Relaxed point defects in HgMo7N28Si14 (P-6)

Each is one defect in a periodic cell, named by the atoms that it adds and removes. Nearby atoms may have rearranged, and its site needn't be the most stable one. Unless it was free, the lattice is the bulk crystal's, which may come from another functional.

One Si vacancy (Hg3Mo21N84Si41, charge -4), loosely relaxed in r2SCAN+rVV10:
149
Lattice="0 0 13.04 11.4683 6.6212 0 0 13.2425 0" pbc="T T T"
Mo 0.005 0.019 0.005
Mo 2.15 1.876 0.006
Mo 4.358 3.77 0.005
Mo 1.633 4.709 0.014
Mo 3.817 6.608 0.003
Mo 1.089 7.555 -0.001
Mo 8.745 7.56 0.013
Mo 6.006 8.505 0.004
Mo 3.272 9.449 0.004
Mo 10.939 9.426 0.005
Mo 0.54 10.403 0.006
Mo 8.195 10.393 0.005
Mo 2.722 12.293 0.013
Mo 10.375 12.279 0.001
Mo 4.903 14.181 0.002
Mo 9.287 17.968 0.002
N 0.542 1.566 1.166
N 4.922 5.352 1.24
N 2.18 6.293 1.249
N 4.366 8.187 1.248
N 1.631 9.126 1.243
N 6.543 10.087 1.243
N 8.735 11.975 1.238
N 6.012 12.92 1.234
N 10.913 13.87 1.235
N 8.188 14.81 1.231
N 5.459 15.755 1.239
N 10.369 16.699 1.241
N 7.64 17.638 1.236
N 2.721 3.453 1.265
N 0 4.398 1.264
N 9.83 6.302 1.264
N 7.1 7.244 1.251
N 9.287 9.132 1.265
N 3.817 11.027 1.252
N 1.088 11.979 1.265
N 3.265 13.864 1.263
Si 2.654 3.436 3.044
Si 0.044 4.345 3.044
Si 4.919 5.353 2.978
Si 2.172 6.267 2.997
Si 9.854 6.367 3.044
Si 7.125 7.251 3.001
Si 4.365 8.189 2.988
Si 1.634 9.127 2.982
Si 9.333 9.082 3.045
Si 6.543 10.081 2.982
Si 3.797 11.044 3.003
Si 8.756 11.949 2.976
Si 1.106 12.043 3.045
Si 6.006 12.914 2.97
Si 3.198 13.851 3.043
Si 10.92 13.87 2.973
Si 8.188 14.81 2.964
Si 5.427 15.748 2.978
Si 10.38 16.73 2.981
Si 7.637 17.644 2.975
N 6.002 4.077 3.467
N 3.312 5.054 3.468
N 8.16 5.946 3.472
N 0.526 6.023 3.472
N 5.467 6.933 3.473
N 2.727 7.86 3.472
N 7.605 8.842 3.477
N 4.901 9.768 3.48
N 2.178 10.666 3.476
N 9.824 10.718 3.481
N 7.106 11.66 3.461
N 4.41 12.594 3.473
N 9.274 13.551 3.457
N 6.555 14.497 3.456
N 3.826 15.437 3.48
N 11.455 15.447 3.468
N 8.733 16.378 3.465
N 10.913 18.272 3.48
N 1.15 3.317 3.66
N 10.193 7.839 3.657
N 1.753 13.409 3.656
Hg 0.544 1.576 5.912
Hg 3.792 6.534 6.466
Hg 7.634 13.212 6.467
N 1.092 3.153 9.549
N 10.362 7.872 9.548
N 1.641 13.54 9.549
N 8.734 16.386 9.547
N 6.003 4.09 9.551
N 3.274 5.035 9.563
N 0.544 5.982 9.553
N 8.186 5.982 9.554
N 5.46 6.928 9.563
N 2.726 7.873 9.562
N 7.64 8.82 9.556
N 4.91 9.764 9.555
N 2.18 10.709 9.556
N 9.827 10.711 9.556
N 7.096 11.655 9.558
N 4.366 12.6 9.553
N 9.282 13.548 9.554
N 6.547 14.495 9.555
N 3.818 15.439 9.557
N 11.465 15.441 9.551
N 10.918 18.278 9.557
Si 0.542 1.567 10.024
Si 2.722 3.455 10.073
Si 0 4.401 10.07
Si 4.911 5.35 10.069
Si 2.18 6.294 10.07
Si 9.829 6.301 10.07
Si 7.1 7.244 10.071
Si 4.365 8.188 10.069
Si 1.634 9.136 10.069
Si 9.284 9.132 10.071
Si 6.55 10.078 10.069
Si 3.817 11.027 10.069
Si 1.089 11.976 10.072
Si 8.737 11.968 10.065
Si 6.001 12.916 10.064
Si 3.268 13.863 10.07
Si 10.922 13.863 10.064
Si 8.188 14.81 10.057
Si 5.452 15.756 10.066
Si 10.374 16.705 10.064
Si 7.642 17.649 10.062
N 0.543 1.566 11.746
N 2.724 3.457 11.794
N 0 4.402 11.792
N 4.912 5.351 11.791
N 2.181 6.293 11.793
N 9.827 6.3 11.792
N 7.1 7.246 11.794
N 4.366 8.188 11.792
N 1.635 9.136 11.791
N 9.282 9.133 11.793
N 6.55 10.078 11.791
N 3.815 11.026 11.792
N 1.09 11.974 11.793
N 8.736 11.969 11.786
N 6 12.917 11.785
N 3.269 13.862 11.792
N 10.922 13.861 11.785
N 8.189 14.81 11.778
N 5.453 15.757 11.787
N 10.374 16.703 11.785
N 7.644 17.65 11.784
Mo 6.555 5.667 13.038
Mo 5.454 11.342 13.038
Mo 7.643 13.232 13.029
Mo 9.827 15.125 13.029
Mo 7.094 16.07 13.029

One Si vacancy (Hg3Mo21N84Si41, charge -1, atomic moments summing to 0.8 μB), loosely relaxed in r2SCAN+rVV10:
149
Lattice="0 0 13.04 11.4683 6.6212 0 0 13.2425 0" pbc="T T T"
Mo 0.001 0.006 0.031
Mo 2.164 1.877 0.032
Mo 4.36 3.775 0.014
Mo 1.638 4.722 0.023
Mo 6.552 5.665 0.003
Mo 3.821 6.611 0.007
Mo 1.086 7.558 0.003
Mo 8.732 7.556 0.023
Mo 6.002 8.503 0.007
Mo 3.274 9.448 0.008
Mo 10.932 9.435 0.032
Mo 0.545 10.398 0.015
Mo 8.19 10.39 0.015
Mo 5.458 11.34 0.003
Mo 2.728 12.282 0.023
Mo 10.38 12.287 0.013
Mo 7.648 13.23 -0.001
Mo 4.91 14.173 0.013
Mo 9.826 15.131 -0.001
Mo 7.091 16.065 -0.001
Mo 9.277 17.967 0.013
N 0.543 1.566 1.17
N 4.925 5.355 1.243
N 1.633 9.123 1.244
N 6.541 10.086 1.244
N 8.741 11.971 1.25
N 6.018 12.916 1.238
N 10.912 13.877 1.24
N 8.189 14.809 1.241
N 7.634 17.633 1.24
N 2.724 3.465 1.275
N 0.007 4.411 1.275
N 2.182 6.301 1.253
N 9.816 6.302 1.274
N 7.092 7.242 1.254
N 4.365 8.187 1.252
N 9.275 9.127 1.275
N 3.823 11.022 1.255
N 1.097 11.97 1.275
N 3.274 13.85 1.274
N 5.453 15.752 1.25
N 10.368 16.707 1.252
Si 2.723 3.48 3.03
Si 0.02 4.425 3.031
Si 4.928 5.361 2.98
Si 2.183 6.293 2.997
Si 9.798 6.306 3.031
Si 7.099 7.246 2.999
Si 4.366 8.188 2.99
Si 1.636 9.115 2.982
Si 9.262 9.119 3.031
Si 6.531 10.085 2.982
Si 3.815 11.024 3.001
Si 1.111 11.963 3.032
Si 8.751 11.961 2.988
Si 6.028 12.909 2.975
Si 3.279 13.832 3.031
Si 10.914 13.889 2.977
Si 8.188 14.81 2.977
Si 5.44 15.747 2.99
Si 10.372 16.719 2.992
Si 7.623 17.629 2.978
N 5.994 4.075 3.475
N 3.322 5.07 3.464
N 8.139 5.936 3.47
N 0.53 6.046 3.47
N 5.463 6.934 3.477
N 2.731 7.865 3.477
N 7.587 8.841 3.472
N 4.903 9.763 3.484
N 2.188 10.65 3.473
N 9.831 10.713 3.501
N 7.112 11.654 3.467
N 4.429 12.58 3.47
N 9.279 13.553 3.467
N 6.555 14.494 3.466
N 3.819 15.433 3.5
N 11.457 15.455 3.475
N 8.73 16.38 3.475
N 10.913 18.28 3.5
N 1.194 3.444 3.688
N 10.062 7.814 3.686
N 1.842 13.307 3.688
Hg 0.544 1.567 4.474
Hg 3.777 6.557 6.502
Hg 7.638 13.224 6.504
N 1.089 3.145 9.568
N 6.002 4.088 9.565
N 3.271 5.031 9.58
N 0.542 5.978 9.571
N 8.19 5.982 9.571
N 5.459 6.926 9.574
N 2.725 7.873 9.574
N 10.37 7.873 9.567
N 7.645 8.819 9.572
N 4.911 9.765 9.567
N 2.179 10.713 9.572
N 9.829 10.707 9.575
N 7.097 11.655 9.574
N 4.363 12.604 9.571
N 1.635 13.547 9.567
N 9.281 13.546 9.569
N 6.546 14.496 9.569
N 3.813 15.439 9.575
N 11.464 15.441 9.566
N 8.735 16.386 9.561
N 10.92 18.282 9.574
Si 0.542 1.566 10.064
Si 2.723 3.457 10.084
Si 4.911 5.349 10.07
Si 2.18 6.295 10.073
Si 9.827 6.299 10.081
Si 7.098 7.242 10.073
Si 4.365 8.189 10.069
Si 1.633 9.136 10.07
Si 9.282 9.133 10.082
Si 6.55 10.078 10.07
Si 3.818 11.026 10.071
Si 11.466 11.024 10.082
Si 1.089 11.974 10.082
Si 8.737 11.969 10.071
Si 6.002 12.918 10.068
Si 3.27 13.863 10.082
Si 10.92 13.863 10.067
Si 8.188 14.81 10.061
Si 5.453 15.756 10.07
Si 10.373 16.704 10.068
Si 7.642 17.647 10.065
N 0.543 1.566 11.788
N 2.721 3.458 11.817
N 0.003 4.402 11.815
N 4.911 5.349 11.8
N 2.181 6.295 11.803
N 9.825 6.303 11.814
N 7.099 7.244 11.803
N 4.365 8.188 11.799
N 1.634 9.138 11.801
N 9.283 9.129 11.816
N 6.552 10.077 11.801
N 3.817 11.026 11.802
N 1.091 11.976 11.815
N 8.742 11.965 11.802
N 6.003 12.917 11.798
N 3.268 13.858 11.815
N 10.919 13.863 11.797
N 8.189 14.81 11.791
N 5.447 15.754 11.801
N 10.374 16.711 11.8
N 7.642 17.645 11.795

One Si vacancy (Hg3Mo21N84Si41, charge -3, atomic moments summing to 0.5 μB), loosely relaxed in r2SCAN+rVV10:
149
Lattice="0 0 13.04 11.4683 6.6212 0 0 13.2425 0" pbc="T T T"
Mo 0.004 0.02 0.015
Mo 2.15 1.876 0.015
Mo 4.361 3.772 0.009
Mo 1.633 4.713 0.018
Mo 6.552 5.665 0.003
Mo 3.818 6.61 0.007
Mo 1.088 7.557 0.003
Mo 8.742 7.559 0.019
Mo 6.005 8.502 0.007
Mo 3.272 9.45 0.008
Mo 10.939 9.425 0.014
Mo 0.541 10.4 0.01
Mo 8.191 10.394 0.009
Mo 5.458 11.341 0.003
Mo 2.723 12.29 0.019
Mo 10.375 12.285 0.007
Mo 4.907 14.179 0.007
Mo 9.283 17.965 0.007
N 0.543 1.566 1.179
N 4.92 5.353 1.247
N 1.632 9.127 1.249
N 6.543 10.084 1.248
N 8.737 11.972 1.247
N 6.012 12.918 1.241
N 10.915 13.872 1.243
N 8.188 14.809 1.239
N 5.457 15.754 1.247
N 10.37 16.702 1.249
N 7.638 17.638 1.243
N 2.719 3.455 1.27
N 0.001 4.399 1.269
N 2.181 6.297 1.253
N 9.829 6.303 1.27
N 7.097 7.242 1.255
N 4.366 8.188 1.253
N 9.286 9.13 1.27
N 3.821 11.025 1.255
N 1.09 11.98 1.27
N 3.266 13.862 1.269
Si 2.676 3.445 3.033
Si 0.033 4.366 3.033
Si 4.918 5.354 2.982
Si 2.176 6.277 2.998
Si 9.842 6.346 3.033
Si 7.115 7.248 3.001
Si 4.366 8.189 2.991
Si 1.635 9.127 2.986
Si 9.315 9.096 3.034
Si 6.542 10.08 2.986
Si 3.805 11.038 3.002
Si 1.104 12.021 3.034
Si 8.752 11.954 2.983
Si 6.01 12.913 2.976
Si 3.222 13.85 3.033
Si 10.919 13.873 2.979
Si 8.188 14.81 2.973
Si 5.433 15.749 2.985
Si 10.377 16.724 2.987
Si 7.635 17.641 2.98
N 5.999 4.078 3.476
N 3.306 5.053 3.471
N 8.161 5.949 3.475
N 0.53 6.02 3.476
N 5.464 6.931 3.478
N 2.728 7.864 3.478
N 7.609 8.838 3.478
N 4.903 9.766 3.485
N 2.18 10.671 3.479
N 9.827 10.715 3.49
N 7.107 11.657 3.469
N 4.407 12.593 3.476
N 9.277 13.55 3.466
N 6.553 14.496 3.465
N 3.822 15.436 3.49
N 11.457 15.448 3.477
N 8.733 16.379 3.474
N 10.914 18.275 3.49
N 1.151 3.323 3.654
N 10.187 7.838 3.652
N 1.758 13.405 3.652
Hg 0.542 1.568 5.142
Hg 3.796 6.543 6.487
Hg 7.635 13.217 6.489
N 1.091 3.149 9.551
N 6.002 4.089 9.558
N 3.273 5.034 9.569
N 0.544 5.982 9.56
N 8.187 5.981 9.561
N 5.459 6.927 9.568
N 2.726 7.873 9.568
N 10.366 7.872 9.551
N 7.641 8.819 9.562
N 4.911 9.764 9.561
N 2.181 10.71 9.562
N 9.827 10.71 9.562
N 7.096 11.655 9.565
N 4.365 12.601 9.56
N 1.638 13.543 9.551
N 9.282 13.548 9.562
N 6.547 14.495 9.563
N 3.817 15.439 9.564
N 11.465 15.441 9.558
N 8.734 16.386 9.555
N 10.918 18.279 9.564
Si 0.542 1.567 10.043
Si 2.723 3.456 10.079
Si 4.91 5.35 10.071
Si 2.18 6.295 10.074
Si 9.828 6.3 10.076
Si 7.099 7.243 10.074
Si 4.365 8.189 10.071
Si 1.634 9.137 10.071
Si 9.283 9.132 10.077
Si 6.55 10.077 10.071
Si 3.818 11.027 10.072
Si 11.467 11.023 10.076
Si 1.089 11.975 10.077
Si 8.737 11.969 10.07
Si 6.001 12.917 10.068
Si 3.27 13.863 10.076
Si 10.921 13.863 10.067
Si 8.188 14.81 10.063
Si 5.453 15.756 10.07
Si 10.373 16.704 10.068
Si 7.642 17.649 10.066
N 0.543 1.566 11.76
N 2.722 3.457 11.802
N 0 4.401 11.8
N 4.91 5.351 11.796
N 2.181 6.294 11.799
N 9.827 6.301 11.799
N 7.1 7.244 11.799
N 4.365 8.189 11.797
N 1.635 9.137 11.796
N 9.283 9.132 11.8
N 6.55 10.076 11.795
N 3.818 11.026 11.797
N 1.09 11.976 11.801
N 8.738 11.968 11.794
N 6.001 12.917 11.792
N 3.268 13.861 11.8
N 10.922 13.863 11.791
N 8.188 14.81 11.787
N 5.452 15.756 11.794
N 10.374 16.705 11.793
N 7.642 17.649 11.79
Mo 7.644 13.23 13.036
Mo 9.826 15.126 13.037
Mo 7.094 16.069 13.037

One N vacancy (Hg3Mo21N83Si42, charge -1, atomic moments summing to 1.6 μB), loosely relaxed in r2SCAN+rVV10:
149
Lattice="0 0 13.04 11.4683 6.6212 0 0 13.2425 0" pbc="T T T"
Mo 2.201 1.895 0.032
Mo 4.371 3.787 0.001
Mo 1.636 4.725 0.01
Mo 6.554 5.68 0.005
Mo 3.823 6.622 0.006
Mo 1.091 7.567 0.005
Mo 8.734 7.566 0.009
Mo 6.003 8.511 0.006
Mo 3.277 9.461 0.006
Mo 10.91 9.472 0.031
Mo 0.547 10.402 0
Mo 8.186 10.408 0.002
Mo 5.462 11.347 0.005
Mo 2.732 12.294 0.009
Mo 10.376 12.301 0.001
Mo 7.643 13.24 0.002
Mo 4.92 14.189 0.001
Mo 9.829 15.137 0.001
Mo 7.103 16.08 0.002
Mo 9.279 17.969 0
Mo 11.46 19.842 0.029
N 2.756 3.48 1.247
N 9.812 6.283 1.246
N 9.258 9.159 1.247
N 11.455 11.062 1.249
N 1.092 11.953 1.246
N 8.735 11.985 1.248
N 3.306 13.87 1.247
N 8.191 14.818 1.248
N 5.466 15.768 1.248
N 10.374 16.706 1.248
N 7.642 4.414 1.252
N 4.916 5.362 1.252
N 2.184 6.307 1.254
N 7.097 7.253 1.257
N 4.367 8.198 1.254
N 1.639 9.143 1.252
N 6.55 10.086 1.254
N 3.825 11.034 1.258
N 6.007 12.925 1.25
N 10.921 13.876 1.251
Si 0.546 1.577 2.551
Si 2.719 3.458 2.977
Si 0.001 4.4 2.979
Si 7.648 4.418 2.987
Si 4.91 5.357 2.986
Si 2.18 6.302 2.987
Si 9.838 6.313 2.975
Si 7.103 7.252 2.99
Si 4.368 8.198 2.987
Si 1.636 9.149 2.987
Si 9.294 9.139 2.977
Si 6.556 10.085 2.989
Si 3.82 11.038 2.992
Si 1.09 11.992 2.975
Si 8.738 11.978 2.981
Si 6.001 12.927 2.984
Si 3.266 13.877 2.977
Si 10.925 13.868 2.985
Si 8.191 14.819 2.98
Si 5.457 15.766 2.981
Si 10.376 16.71 2.981
N 1.077 3.113 3.373
N 10.416 7.889 3.367
N 1.611 13.588 3.367
N 3.824 2.207 3.48
N 6.008 4.1 3.485
N 3.271 5.04 3.485
N 0.545 5.985 3.492
N 8.196 5.993 3.492
N 5.46 6.935 3.482
N 2.728 7.884 3.481
N 7.649 8.826 3.493
N 4.915 9.772 3.49
N 2.182 10.724 3.493
N 9.827 10.721 3.481
N 7.096 11.665 3.479
N 4.364 12.614 3.492
N 9.283 13.557 3.476
N 6.552 14.504 3.475
N 11.467 15.447 3.484
N 8.737 16.394 3.483
N 10.921 18.283 3.472
Hg 0.031 0.09 6.455
Hg 3.819 6.616 6.523
Hg 7.646 13.243 6.52
N 3.821 2.207 9.567
N 1.089 3.146 9.585
N 6.005 4.1 9.559
N 3.275 5.043 9.57
N 0.546 5.99 9.561
N 8.191 5.992 9.56
N 5.461 6.938 9.569
N 2.729 7.882 9.57
N 10.381 7.885 9.591
N 0 8.829 9.559
N 7.646 8.829 9.561
N 4.913 9.774 9.561
N 2.183 10.721 9.56
N 9.83 10.72 9.566
N 7.098 11.664 9.567
N 4.367 12.612 9.561
N 1.634 13.563 9.591
N 9.284 13.558 9.567
N 6.551 14.504 9.567
N 8.736 16.395 9.559
N 10.921 18.287 9.572
Si 0.545 1.577 10.121
Si 2.727 3.466 10.075
Si 0 4.412 10.072
Si 7.645 4.416 10.059
Si 4.914 5.36 10.064
Si 2.182 6.304 10.068
Si 9.83 6.307 10.073
Si 7.101 7.253 10.064
Si 4.368 8.199 10.066
Si 1.637 9.146 10.063
Si 9.284 9.144 10.075
Si 6.552 10.087 10.062
Si 3.821 11.036 10.063
Si 1.092 11.983 10.073
Si 8.738 11.98 10.064
Si 6.004 12.926 10.063
Si 3.275 13.874 10.075
Si 10.924 13.873 10.062
Si 8.191 14.82 10.063
Si 5.458 15.767 10.063
Si 10.375 16.711 10.061
N 2.728 3.477 11.802
N 0.006 4.421 11.799
N 7.64 4.415 11.792
N 4.916 5.364 11.796
N 2.183 6.305 11.8
N 9.817 6.31 11.8
N 7.099 7.254 11.797
N 4.367 8.198 11.797
N 1.64 9.142 11.795
N 9.274 9.138 11.801
N 6.549 10.085 11.795
N 3.823 11.035 11.796
N 1.103 11.977 11.8
N 8.736 11.983 11.794
N 6.006 12.924 11.794
N 3.28 13.863 11.801
N 10.924 13.876 11.793
N 8.191 14.818 11.794
N 5.463 15.768 11.794
N 10.375 16.709 11.792
N 0.545 1.576 11.856

One N vacancy (Hg3Mo21N83Si42, charge -3), loosely relaxed in r2SCAN+rVV10:
149
Lattice="0 0 13.04 11.4683 6.6212 0 0 13.2425 0" pbc="T T T"
Mo 4.373 3.793 0.001
Mo 1.639 4.734 0.018
Mo 6.551 5.678 0.005
Mo 3.82 6.623 0.008
Mo 1.095 7.567 0.006
Mo 8.73 7.567 0.015
Mo 6.004 8.51 0.007
Mo 3.28 9.457 0.007
Mo 0.548 10.395 -0.001
Mo 8.18 10.406 0.002
Mo 5.46 11.345 0.006
Mo 2.736 12.291 0.014
Mo 10.376 12.307 -0.001
Mo 7.645 13.24 -0.001
Mo 4.924 14.18 0
Mo 2.203 1.895 0.08
Mo 10.907 9.476 0.077
Mo 11.458 19.841 0.076
N 9.785 6.262 1.248
N 1.1 11.921 1.249
N 8.733 11.986 1.246
N 8.19 14.818 1.244
N 5.466 15.766 1.245
N 10.371 16.701 1.244
N 2.778 3.503 1.253
N 4.918 5.366 1.255
N 2.185 6.314 1.262
N 7.091 7.25 1.262
N 4.369 8.197 1.258
N 1.641 9.139 1.255
N 9.227 9.167 1.253
N 6.546 10.086 1.257
N 3.828 11.028 1.263
N 11.451 11.094 1.254
N 6.013 12.921 1.251
N 3.335 13.856 1.252
N 10.922 13.881 1.252
N 7.638 17.651 1.251
Si 0.547 1.578 2.191
Si 2.696 3.448 2.978
Si 0.013 4.379 2.98
Si 7.647 4.42 2.984
Si 4.905 5.355 2.988
Si 2.178 6.297 2.995
Si 9.85 6.331 2.973
Si 7.108 7.251 2.996
Si 4.368 8.197 2.99
Si 9.314 9.124 2.978
Si 1.638 9.153 2.989
Si 6.559 10.08 2.991
Si 3.817 11.041 2.998
Si 1.092 12.015 2.974
Si 8.743 11.97 2.976
Si 5.997 12.924 2.982
Si 3.241 13.878 2.978
Si 10.928 13.866 2.984
Si 8.19 14.818 2.974
Si 5.448 15.764 2.977
Si 10.378 16.717 2.976
N 10.415 7.887 3.35
N 1.61 13.588 3.35
N 1.077 3.114 3.357
N 6.006 4.097 3.486
N 3.274 5.043 3.496
N 0.544 5.991 3.501
N 8.191 5.987 3.498
N 5.459 6.934 3.49
N 2.729 7.885 3.49
N 7.646 8.825 3.503
N 4.916 9.771 3.499
N 2.183 10.72 3.501
N 9.826 10.721 3.481
N 7.099 11.664 3.48
N 4.37 12.611 3.5
N 9.282 13.557 3.474
N 6.552 14.503 3.474
N 3.825 15.449 3.48
N 11.465 15.448 3.485
N 8.736 16.391 3.481
N 10.92 18.281 3.47
Hg 0.068 0.19 6.35
Hg 3.82 6.609 6.515
Hg 7.645 13.238 6.507
N 3.818 2.206 9.573
N 1.088 3.143 9.604
N 6.003 4.099 9.553
N 3.274 5.042 9.565
N 0.546 5.989 9.556
N 8.192 5.992 9.556
N 5.461 6.938 9.563
N 2.729 7.882 9.562
N 10.384 7.885 9.609
N 0 8.829 9.552
N 7.646 8.828 9.557
N 4.912 9.773 9.554
N 2.183 10.722 9.556
N 9.831 10.718 9.571
N 7.098 11.663 9.56
N 4.366 12.612 9.557
N 1.632 13.566 9.61
N 9.285 13.558 9.56
N 6.55 14.503 9.561
N 8.735 16.395 9.553
N 10.921 18.289 9.577
Si 2.725 3.465 10.1
Si 0.001 4.411 10.096
Si 7.643 4.417 10.061
Si 4.911 5.36 10.067
Si 2.182 6.303 10.071
Si 9.83 6.309 10.095
Si 7.103 7.253 10.069
Si 4.368 8.198 10.068
Si 1.638 9.147 10.065
Si 9.285 9.142 10.097
Si 6.553 10.085 10.065
Si 3.819 11.037 10.068
Si 1.092 11.985 10.095
Si 8.739 11.978 10.068
Si 6.003 12.924 10.065
Si 3.272 13.872 10.098
Si 10.926 13.872 10.063
Si 8.19 14.819 10.064
Si 5.455 15.765 10.068
Si 10.376 16.713 10.066
Si 0.544 1.576 10.169
N 2.728 3.49 11.813
N 0.015 4.433 11.809
N 7.637 4.413 11.788
N 4.916 5.368 11.793
N 2.185 6.309 11.797
N 9.804 6.31 11.809
N 7.095 7.252 11.796
N 4.368 8.197 11.795
N 1.643 9.139 11.791
N 9.261 9.133 11.811
N 6.545 10.085 11.791
N 3.825 11.03 11.795
N 1.113 11.969 11.81
N 8.735 11.982 11.791
N 6.009 12.92 11.79
N 3.285 13.851 11.812
N 10.927 13.879 11.788
N 8.19 14.818 11.788
N 5.461 15.766 11.791
N 10.373 16.705 11.789
N 0.545 1.576 11.896
Mo 9.828 15.132 13.038
Mo 7.097 16.078 13.038
Mo 9.273 17.966 13.038

One N vacancy (Hg3Mo21N83Si42, charge -2, atomic moments summing to 0.8 μB), loosely relaxed in r2SCAN+rVV10:
149
Lattice="0 0 13.04 11.4683 6.6212 0 0 13.2425 0" pbc="T T T"
Mo 4.372 3.787 -0.001
Mo 1.634 4.724 0.011
Mo 6.551 5.675 0.006
Mo 3.818 6.622 0.006
Mo 1.096 7.566 0.005
Mo 8.731 7.575 0.012
Mo 6.003 8.509 0.007
Mo 3.276 9.454 0.007
Mo 0.545 10.404 0.004
Mo 8.173 10.405 0.001
Mo 5.458 11.347 0.006
Mo 2.741 12.295 0.013
Mo 7.648 13.241 0
Mo 4.926 14.18 0.002
Mo 9.828 15.133 0.001
Mo 7.1 16.082 0.001
Mo 9.283 17.971 0.002
Mo 2.207 1.864 0.054
Mo 10.886 9.46 0.051
Mo 0.001 13.234 0.056
N 2.768 3.48 1.242
N 9.807 6.279 1.249
N 11.445 11.075 1.242
N 8.733 11.984 1.246
N 8.191 14.819 1.246
N 5.467 15.766 1.246
N 10.373 16.703 1.249
N 7.644 4.413 1.252
N 4.915 5.362 1.253
N 2.182 6.305 1.256
N 7.093 7.249 1.259
N 4.367 8.195 1.256
N 1.638 9.143 1.255
N 9.227 9.163 1.252
N 6.543 10.085 1.257
N 3.825 11.027 1.262
N 1.097 11.945 1.253
N 6.014 12.921 1.252
N 3.33 13.852 1.255
N 10.924 13.878 1.251
Si 0.552 1.605 2.373
Si 2.713 3.449 2.968
Si 0.002 4.389 2.968
Si 7.648 4.417 2.986
Si 4.908 5.352 2.985
Si 2.178 6.296 2.988
Si 9.845 6.32 2.979
Si 7.105 7.249 2.993
Si 4.367 8.194 2.989
Si 1.636 9.148 2.989
Si 9.306 9.127 2.976
Si 6.558 10.078 2.991
Si 3.819 11.036 2.997
Si 1.092 12.003 2.983
Si 8.739 11.971 2.977
Si 5.997 12.922 2.985
Si 3.249 13.873 2.98
Si 10.926 13.863 2.984
Si 8.19 14.816 2.977
Si 5.453 15.762 2.978
Si 10.377 16.711 2.981
N 1.077 3.112 3.346
N 10.426 7.885 3.352
N 1.601 13.592 3.359
N 6.007 4.096 3.484
N 3.271 5.036 3.486
N 0.543 5.982 3.493
N 8.195 5.988 3.495
N 5.459 6.931 3.486
N 2.727 7.88 3.485
N 7.648 8.821 3.501
N 4.915 9.767 3.496
N 2.182 10.72 3.498
N 9.826 10.717 3.478
N 7.097 11.661 3.48
N 4.365 12.609 3.501
N 9.282 13.554 3.475
N 6.552 14.501 3.475
N 3.824 15.446 3.479
N 11.466 15.444 3.486
N 8.736 16.39 3.483
N 10.92 18.279 3.477
Hg 0.086 0.247 6.397
Hg 3.818 6.609 6.52
Hg 7.645 13.238 6.514
N 3.82 2.208 9.57
N 1.088 3.146 9.595
N 6.006 4.101 9.557
N 3.274 5.043 9.568
N 0.546 5.99 9.557
N 8.193 5.994 9.56
N 5.461 6.938 9.566
N 2.728 7.883 9.567
N 10.382 7.888 9.601
N 0 8.831 9.557
N 7.644 8.828 9.558
N 4.911 9.773 9.557
N 2.182 10.723 9.561
N 9.83 10.721 9.568
N 7.097 11.663 9.562
N 4.367 12.612 9.559
N 1.634 13.566 9.602
N 9.285 13.559 9.563
N 6.552 14.504 9.564
N 8.736 16.397 9.558
N 10.922 18.29 9.573
Si 0.545 1.579 10.146
Si 2.726 3.466 10.092
Si 0.001 4.413 10.087
Si 7.645 4.418 10.062
Si 4.912 5.36 10.066
Si 2.181 6.304 10.069
Si 9.831 6.311 10.086
Si 7.101 7.253 10.068
Si 4.367 8.198 10.067
Si 1.637 9.148 10.066
Si 9.283 9.145 10.083
Si 6.551 10.086 10.063
Si 3.82 11.037 10.066
Si 1.091 11.986 10.085
Si 8.738 11.98 10.065
Si 6.004 12.925 10.064
Si 3.275 13.874 10.084
Si 10.925 13.873 10.062
Si 8.191 14.821 10.064
Si 5.457 15.767 10.066
Si 10.376 16.715 10.065
N 2.726 3.481 11.809
N 0.011 4.428 11.806
N 7.643 4.416 11.792
N 4.915 5.365 11.794
N 2.183 6.304 11.798
N 9.819 6.312 11.806
N 7.096 7.251 11.797
N 4.367 8.197 11.796
N 1.639 9.144 11.795
N 9.258 9.139 11.804
N 6.541 10.085 11.792
N 3.823 11.03 11.796
N 1.104 11.979 11.806
N 8.734 11.982 11.791
N 6.011 12.921 11.792
N 3.29 13.855 11.806
N 10.927 13.879 11.79
N 8.191 14.821 11.792
N 5.464 15.765 11.793
N 10.375 16.709 11.793
N 0.545 1.579 11.877
Mo 10.374 12.306 13.037
